Relaxed point defects in CaNb2O4 (Cmm2)

Each is one defect in a periodic cell, named by the atoms that it adds and removes. Nearby atoms may have rearranged, and its site needn't be the most stable one. Unless it was free, the lattice is the bulk crystal's, which may come from another functional.

One interstitial He atom (Ca2HeNb4O8), relaxed in r2SCAN with the lattice free:
15
Lattice="5.8425 0 0 -5.8426 0 -5.0806 8.7638 5.9945 0" pbc="T T T"
Nb 2.921 2.928 -4.252
Nb 0 3.037 -4.252
Ca 8.764 5.98 -4.068
O 0 1.738 -2.61
O 8.764 4.227 -2.61
O 2.921 1.662 -2.54
O 5.843 4.303 -2.54
Nb 4.382 2.983 -1.727
Nb 7.303 2.983 -1.727
He 8.764 5.98 -1.197
Ca 11.685 5.98 -0.964
O 4.401 1.647 -0.016
O 7.284 1.646 -0.016
O 7.322 4.319 -0.016
O 10.206 4.319 -0.016
